Relaxed surfaces of Cu2ZnSiTe4 (I-4)

Miller indices refer to the conventional cell with roughly a = 6.0 Å, c = 11.9 Å. A slab's termination, or an adsorbate's site, needn't be the most stable one. Unless it was free, the lattice is the bulk crystal's, which may come from another functional.

A (101) slab (6 Cu, 3 Si, 12 Te and 3 Zn atoms), relaxed in r2SCAN with the first 10 atoms held:
24
Lattice="5.9856 0 0 -2.9928 6.6465 0 0 0 29.637" pbc="T T F"
Te 1.45 5.924 11.818
Cu 2.993 3.951 12.474
Te 1.518 1.947 13.192
Cu 0 6.601 13.811
Te -1.45 4.597 14.451
Si 0 2.604 15.147
Te 4.467 0.642 15.781
Zn 2.993 5.253 16.483
Te 1.45 3.229 17.163
Cu 2.993 1.256 17.819
Te 1.003 4.535 7.555
Cu 2.991 5.756 8.215
Cu 2.668 3.141 8.79
Te 1.641 0.708 9.08
Si 0.028 5.309 9.787
Te -1.508 3.361 10.469
Zn 0.026 1.281 11.143
Te -1.47 5.886 18.515
Cu 0.072 3.959 19.24
Te 4.592 1.904 19.706
Si 2.999 6.526 20.507
Zn 2.586 2.362 21.253
Te 1.448 4.675 21.262
Te 1.298 0.545 22.499

A (100) slab (8 Cu, 4 Si, 16 Te and 4 Zn atoms), relaxed in r2SCAN:
32
Lattice="5.9856 0 0 0 11.8691 0 0 0 26.2751" pbc="T T F"
Te 1.808 1.542 6.976
Te 4.24 10.3 6.965
Si 3.036 11.814 8.454
Zn 0.24 2.253 8.769
Cu 5.711 9.527 8.76
Cu 3.032 5.893 9.667
Te 4.763 7.517 10.061
Te 1.54 10.504 10.111
Te 4.334 1.396 10.192
Te 1.238 4.372 10.152
Cu 5.982 0.031 11.623
Cu 2.915 3.038 11.58
Zn 3.04 8.917 11.557
Si 5.962 5.957 11.73
Te 1.488 1.509 13.125
Te 4.406 4.461 13.103
Te 1.505 7.444 13.15
Te 4.573 10.396 13.172
Si 3.017 0.022 14.545
Zn 5.939 2.982 14.718
Cu 2.996 5.966 14.652
Cu 0.078 8.973 14.696
Te 4.644 7.331 16.084
Te 1.755 10.307 16.123
Te 4.215 1.582 16.214
Te 1.453 4.569 16.165
Cu 5.946 11.828 16.608
Cu 3.267 3.592 17.516
Zn 2.753 8.188 17.506
Si 5.942 5.88 17.821
Te 4.738 4.365 19.31
Te 1.184 7.476 19.299

A (101) slab (12 Cu, 6 Si, 24 Te and 6 Zn atoms), relaxed in r2SCAN with the first 22 atoms held:
48
Lattice="7.2892 0 0 -2.3741 10.9156 0 0 0 30.2933" pbc="T T F"
Te -0.025 1.703 11.818
Te 2.433 7.161 11.818
Cu 4.832 1.107 12.474
Cu 0 6.564 12.474
Te 3.61 3.274 13.192
Te -1.222 8.732 13.192
Cu 1.187 2.748 13.811
Cu 3.645 8.205 13.811
Te -0.045 4.893 14.451
Te 2.412 10.35 14.451
Si 4.832 4.389 15.147
Si 0 9.847 15.147
Te 1.209 1.121 15.781
Te 3.666 6.579 15.781
Zn 6.019 0.572 16.483
Zn 1.187 6.03 16.483
Te 4.807 2.81 17.163
Te -0.025 8.268 17.163
Cu 2.374 2.213 17.819
Cu 4.832 7.671 17.819
Te 1.152 4.38 18.536
Te 3.61 9.838 18.536
Te 6.095 2.415 7.727
Te 1.378 7.949 7.667
Cu 5.561 0.113 8.663
Cu -0.644 7.258 8.901
Cu 3.925 1.917 8.994
Te 2.335 3.846 8.971
Te 4.873 9.154 9.03
Si 2.446 8.708 9.725
Si -0.002 3.258 9.761
Te 6.103 5.433 10.496
Te 1.251 10.875 10.56
Zn 3.559 4.914 11.025
Zn -1.306 10.36 11.057
Cu 6.039 3.77 19.215
Cu 1.215 9.253 19.181
Te 2.334 0.509 19.745
Te 4.74 5.953 19.729
Si 7.18 0.147 20.445
Si 2.346 5.4 20.519
Te 1.066 7.552 21.119
Zn 3.551 2.144 21.297
Te 6.126 2.273 21.303
Zn -1.564 7.549 21.427
Cu 2.88 8.713 22.202
Te 2.446 4.057 22.589
Te 5.033 9.697 22.654

A (110) slab (6 Cu, 3 Si, 12 Te and 3 Zn atoms), relaxed in r2SCAN with the first 8 atoms held:
24
Lattice="7.2892 0 0 -2.3741 6.8917 0 0 0 24.9068" pbc="T T F"
Cu 0 0 11.411
Si 2.458 3.446 11.411
Te 2.483 6.006 11.362
Te 0.045 2.588 11.459
Zn 3.645 0 13.527
Te 3.679 2.634 13.51
Cu -1.187 3.446 13.527
Te -1.209 6.001 13.544
Te 2.455 5.884 6.799
Te -0.216 2.49 7.068
Cu 1.961 3.598 7.746
Si 6.553 0.235 8.125
Cu 4.211 0.08 9.048
Te 3.691 2.625 9.323
Zn -1.115 3.625 9.294
Te -1.024 6.233 9.263
Si 7.278 0.021 15.638
Te 0.079 2.577 15.58
Te 2.512 5.974 15.66
Cu 2.601 3.336 15.807
Cu 3.333 0.388 17.119
Zn 5.587 3.567 17.187
Te -1.237 6.125 17.716
Te 3.453 2.656 18.109

A (102) slab (10 Cu, 5 Si, 20 Te and 5 Zn atoms), relaxed in r2SCAN with the first 8 atoms held:
40
Lattice="5.9856 0 0 0 16.8578 0 0 0 22.7615" pbc="T T F"
Te 1.543 16.843 11.344
Cu 2.993 2.089 11.372
Te 1.518 4.176 11.417
Cu 2.993 6.304 11.372
Te 1.45 8.383 11.375
Zn 2.993 10.518 11.372
Te 1.474 12.671 11.352
Si 2.993 14.733 11.372
Te 1.298 12.63 6.755
Te 1.502 4.158 7.025
Te 1.406 0.063 7.06
Te 1.253 8.445 7.111
Cu 2.491 6.354 7.722
Cu 2.45 10.622 7.735
Zn 2.518 14.577 7.706
Si 2.613 2.072 7.771
Cu 0.248 12.555 9.075
Si 5.949 8.47 9.233
Te 4.526 10.587 9.223
Te 4.531 2.046 9.322
Zn 0.016 4.307 9.251
Te 4.447 6.382 9.264
Te 4.539 14.617 9.315
Cu 5.984 16.742 9.283
Te 4.589 6.326 13.395
Te 4.474 2.046 13.457
Si 5.924 4.123 13.461
Te 4.524 10.5 13.542
Cu 0.02 12.699 13.485
Te 4.431 14.742 13.495
Cu 0.098 8.419 13.571
Zn 0.201 16.804 13.69
Zn 2.558 6.249 14.94
Cu 2.51 1.976 15.045
Si 2.504 10.556 14.998
Cu 2.444 14.714 15.05
Te 1.253 4.137 15.616
Te 1.346 12.561 15.747
Te 1.452 8.453 15.797
Te 1.385 16.787 15.945

A (110) slab (12 Cu, 6 Si, 24 Te and 6 Zn atoms), relaxed in r2SCAN:
48
Lattice="8.4649 0 0 0 11.8691 0 0 0 27.0541" pbc="T T F"
Te 2.007 1.567 7.038
Te 6.312 1.611 7.014
Si 8.36 0.417 7.57
Cu 4.187 0.522 7.812
Te 4.332 4.547 8.922
Te 0.041 10.359 9.202
Cu 6.258 2.936 9.283
Zn 2.286 3.113 9.335
Te 8.415 4.398 9.294
Te 4.163 10.409 9.379
Cu 2.09 9.108 9.85
Zn 6.357 9.165 9.881
Cu 4.246 5.616 11.216
Te 6.328 1.372 11.331
Te 2.11 1.423 11.424
Si -0.001 5.745 11.383
Te 2.135 7.179 11.384
Cu 0.008 11.786 11.424
Te 6.329 7.193 11.489
Si 4.199 11.839 11.539
Zn 6.352 2.819 13.531
Te 0.037 4.347 13.541
Te 4.196 4.346 13.486
Zn 2.113 8.754 13.523
Cu 6.348 8.781 13.504
Te 8.428 10.281 13.513
Cu 2.117 2.846 13.55
Te 4.269 10.281 13.568
Si 4.266 5.904 15.515
Te 2.136 1.258 15.565
Cu 8.457 5.851 15.63
Te 6.355 7.358 15.63
Te 6.33 1.244 15.67
Te 2.137 7.306 15.723
Si 0.001 11.679 15.671
Cu 4.219 11.551 15.838
Zn 2.108 3.231 17.173
Cu 6.375 3.174 17.204
Te 4.302 4.475 17.675
Zn 6.178 9.048 17.719
Cu 2.207 8.871 17.771
Te 0.05 10.333 17.761
Te 8.424 4.425 17.853
Te 4.133 10.482 18.132
Cu 4.278 6.457 19.242
Si 0.105 6.351 19.484
Te 2.153 7.546 20.04
Te 6.458 7.501 20.016
